Relaxed structures from a DFT study of amorphous Cu20Si80; melt-quenched

They can include metastable forms, forms that only their symmetry keeps from distorting, and reference structures, such as a clean host or a free molecule. Many lattices were held, and may come from another functional. Learned potentials proposed many of the starting structures, and made any amorphous part.

A cell of the glass (28 Cu and 112 Si atoms), relaxed in PBEsol with its volume free:
140
Lattice="13.4232 0 0 0 13.4232 0 0 0 13.4232" pbc="T T T"
Si 10.24 0.82 0.104
Si 2.917 2.138 0.146
Si 9.476 7.248 0.15
Si 7.218 6.649 0.172
Cu 1.853 8.546 0.425
Si 5.85 10.634 0.638
Si 0.588 1.047 0.677
Si 8.267 13.185 0.72
Si 5.922 2.773 0.815
Si 3.629 7.15 0.795
Si 5.661 8.317 0.774
Si 2.175 10.776 1.022
Si 8.214 10.882 1.108
Cu 4.37 0.678 1.447
Si 11.941 0.423 1.636
Si 6.882 4.789 1.608
Si 11.963 11.5 1.616
Si 9.023 3.846 1.736
Si 12.923 7.594 1.69
Si 4.193 11.826 1.846
Si 12.444 3.905 1.915
Si 0.639 5.592 1.884
Si 3.91 3.14 2.065
Si 10.676 6.97 2.085
Cu 1.978 1.837 2.38
Si 3.819 5.427 2.418
Si 10.014 10.763 2.678
Si 0.533 10.907 2.734
Si 7.777 0.263 3.004
Si 6.073 2.07 3.067
Si 10.644 4.818 3.061
Si 5.911 8.267 3.127
Cu 6.603 10.898 3.05
Si 9.149 2.268 3.458
Si 9.945 8.601 3.544
Si 5.777 5.936 3.579
Si 0.217 8.744 3.647
Cu 5.503 13.138 3.559
Si 11.415 1.42 3.718
Si 0.083 2.651 3.669
Si 1.995 5.701 3.79
Cu 3.94 1.648 3.939
Cu 7.087 4.042 3.988
Si 3.832 11.304 4.108
Si 9.143 12.208 4.23
Si 7.814 8.506 4.494
Si 4.127 8.991 4.51
Si 1.615 12.104 4.458
Si 1.773 1.002 4.587
Si 2.084 7.818 4.737
Cu 10.292 6.376 4.759
Cu 12.685 10.558 4.887
Cu 9.27 4.161 4.963
Si 11.73 8.3 5.106
Si 0.598 4.427 5.188
Si 7.84 6.135 5.242
Si 7.879 10.693 5.447
Si 10.778 13.311 5.423
Si 5.756 11.639 5.587
Si 5.341 1.609 5.823
Cu 12.84 1.592 5.755
Si 7.625 2.592 5.866
Si 5.027 5.663 5.853
Si 12.405 6.077 5.966
Si 0.796 11.425 6.536
Si 5.042 9.516 6.643
Si 4.343 3.58 6.743
Si 9.393 1.227 6.759
Si 10.467 5.031 6.793
Si 11.807 11.754 6.799
Si 1.668 1.311 6.932
Si 11.198 2.777 7.041
Si 1.977 3.648 6.964
Si 10.999 9.537 6.977
Si 2.131 7.465 7.087
Si 5.903 13.24 7.336
Si 6.818 6.291 7.443
Si 8.718 9.944 7.517
Cu 4.325 6.958 7.707
Cu 13.348 13.263 7.711
Cu 3.875 0.891 7.891
Si 0.006 6.853 7.917
Si 1.135 9.563 7.876
Si 6.787 8.581 7.955
Si 4.317 11.517 8.055
Si 7.47 2.849 8.23
Cu 3.386 9.146 8.211
Cu 13.155 2.164 8.315
Si 2.197 12.639 8.347
Si 7.884 0.549 8.43
Si 8.953 5.857 8.393
Si 12.323 8.748 8.742
Si 5.436 3.918 8.829
Si 1.636 4.147 9.219
Cu 11.655 12.161 9.166
Si 11.503 3.641 9.319
Si 9.148 3.829 9.498
Si 9.245 10.948 9.591
Si 13.123 5.361 9.651
Cu 5.68 6.187 9.654
Cu 0.179 10.392 9.832
Si 13.199 0.324 10.004
Si 3.617 5.143 10.117
Si 3.259 0.817 10.217
Cu 3.604 7.6 10.18
Si 5.969 8.717 10.242
Si 2.45 9.864 10.243
Si 4.677 10.707 10.25
Si 9.193 7.166 10.303
Si 1.321 2.122 10.38
Si 8.785 13.11 10.419
Si 11.344 10.253 10.513
Cu 1.632 12.241 10.613
Si 4.513 2.763 10.677
Cu 11.411 7.929 10.918
Si 8.226 9.252 10.897
Si 10.97 0.246 11.32
Si 7.34 5.932 11.291
Si 11.564 2.54 11.379
Cu 1.413 8.044 11.356
Si 8.191 3.77 11.609
Cu 12.691 11.993 11.582
Si 12.885 6.259 11.843
Si 10.421 5.851 11.917
Si 6.396 2.305 11.983
Cu 5.31 7.091 12.04
Si 7.122 0.061 12.102
Cu 3.049 3.978 12.123
Si 2.86 6.398 12.121
Si 5.312 11.985 12.148
Cu 1.096 10.301 12.235
Si 0.311 2.698 12.428
Si 3.435 13.392 12.488
Si 13.067 8.481 12.914
Si 11.566 10.302 12.941
Cu 11.914 4.281 13.039
Si 9.297 9.507 12.989
Si 1.295 12.498 13.031
Si 9.866 3.114 13.079
Si 1.058 4.923 13.099

A cell of the glass (28 Cu and 112 Si atoms), relaxed in PBEsol with its volume free:
140
Lattice="13.4349 0 0 0 13.4349 0 0 0 13.4349" pbc="T T T"
Si 6.486 13.094 0.023
Si 6.2 1.985 0.097
Si 4.844 6.935 0.056
Si 8.804 13.087 0.064
Si 2.293 12.32 0.28
Si 0.762 3.27 0.446
Si 12.312 11.492 0.372
Si 11.052 2.384 0.505
Si 8.226 9.103 0.525
Si 3.16 5.496 0.747
Si 12.15 7.886 0.846
Si 3.681 8.882 0.751
Si 13.06 1.349 1.045
Cu 1.332 8.239 1.068
Si 0.954 10.546 1.157
Si 4.267 2.084 1.396
Si 11.133 4.5 1.463
Si 7.976 5.082 1.573
Si 7.657 2.758 1.745
Si 10.234 8.979 1.681
Si 13.356 4.76 1.995
Si 6.141 6.506 1.981
Si 5.636 12.131 1.985
Si 3.645 13.352 1.989
Si 10.848 11.198 2.231
Si 9.749 1.917 2.34
Si 5.036 9.921 2.434
Si 9.294 12.979 2.463
Si 7.005 8.598 2.577
Si 13.129 6.929 2.813
Cu 3.855 5.975 2.951
Si 9.813 5.395 3.22
Si 1.973 7.41 3.237
Si 12.785 0.993 3.342
Si 4.819 3.07 3.42
Si 0.625 10.814 3.516
Si 9.559 7.741 3.584
Si 7.215 12.87 3.586
Si 6.741 1.762 3.673
Si 13.17 3.285 3.794
Si 5.959 5.083 3.895
Si 3.179 0.087 4.293
Si 11.867 10.902 4.315
Si 0.947 13.013 4.305
Si 10.771 0.204 4.412
Cu 11.607 6.708 4.647
Si 1.927 9.252 4.645
Si 9.975 2.493 4.729
Si 4.159 9.894 4.658
Cu 8.049 5.445 4.842
Cu 7.55 7.999 4.863
Si 1.655 3.696 5.025
Si 11.415 4.37 4.996
Si 2.438 5.878 5.028
Si 3.432 2.266 5.068
Si 7.717 3.176 5.215
Si 10.813 9 5.225
Si 4.736 6.062 5.642
Si 7.646 11.883 5.709
Si 3.932 11.918 5.822
Si 5.18 8.361 6.109
Si 8.776 9.834 6.146
Cu 11.441 12.259 6.214
Si 0.27 12.869 6.537
Si 13.409 3.549 6.604
Si 1.066 8.6 6.742
Si 8.871 1.782 6.844
Si 12.158 7.783 6.804
Si 8.259 6.327 6.958
Si 9.301 12.955 6.972
Cu 10.85 3.096 7.085
Cu 11.956 5.451 7.085
Si 12.647 1.423 7.246
Si 4.37 2.562 7.171
Si 5.815 11.935 7.204
Cu 6.737 2.683 7.314
Si 2.108 6.58 7.269
Si 7.264 8.41 7.297
Si 4.945 4.857 7.709
Si 2.453 12.12 7.719
Cu 3.541 8.48 7.884
Si 10.495 11.023 8.015
Si 5.568 0.692 8.05
Si 0.635 5.05 8.345
Si 10.167 6.472 8.334
Cu 12.884 11.539 8.254
Cu 3.187 0.984 8.402
Cu 5.719 9.905 8.369
Si 7.179 4.865 8.462
Si 12.211 9.289 8.641
Si 1.285 10.001 8.645
Cu 8.445 10.031 8.587
Cu 0.906 0.216 8.732
Cu 0.903 2.643 8.742
Si 8.916 3.246 8.71
Cu 3.149 3.681 8.864
Cu 10.867 4.426 9.212
Si 3.613 6.421 9.183
Si 11.923 2.317 9.33
Cu 3.501 10.613 9.304
Cu 9.042 12.478 9.337
Cu 12.541 6.264 9.651
Si 9.411 8.15 9.854
Si 4.702 8.492 10.009
Si 8.534 1.335 10.061
Cu 7.074 8.726 10.14
Si 6.221 0.977 10.24
Si 11.292 11.865 10.176
Cu 0.312 8.465 10.295
Si 2.387 0.748 10.589
Si 10.839 0.656 10.582
Si 1.503 4.217 10.567
Si 1.62 6.544 10.586
Si 7.502 11.068 10.559
Si 0.212 12.214 10.561
Si 6.968 4.848 10.815
Cu 0.052 1.159 10.915
Si 11.457 8.606 10.873
Cu 9.208 3.803 11.139
Cu 1.634 10.467 11.06
Si 3.389 2.83 11.184
Si 5.727 2.931 11.397
Si 11.479 4.811 11.384
Si 5.985 6.947 11.414
Si 5.711 12.407 11.363
Si 3.328 12.136 11.529
Si 13.178 3.268 11.786
Si 3.853 9.682 11.894
Cu 12.599 6.916 12.049
Si 8.183 7.72 12.03
Si 10.985 10.568 12.076
Si 1.876 8.383 12.183
Si 9.561 1.58 12.32
Si 8.728 10.938 12.577
Si 8.588 5.505 12.7
Cu 13.164 9.399 12.724
Si 0.234 13.214 12.899
Si 1.198 6.205 13.075
Si 10.802 6.111 13.299
Si 2.985 3.327 13.43
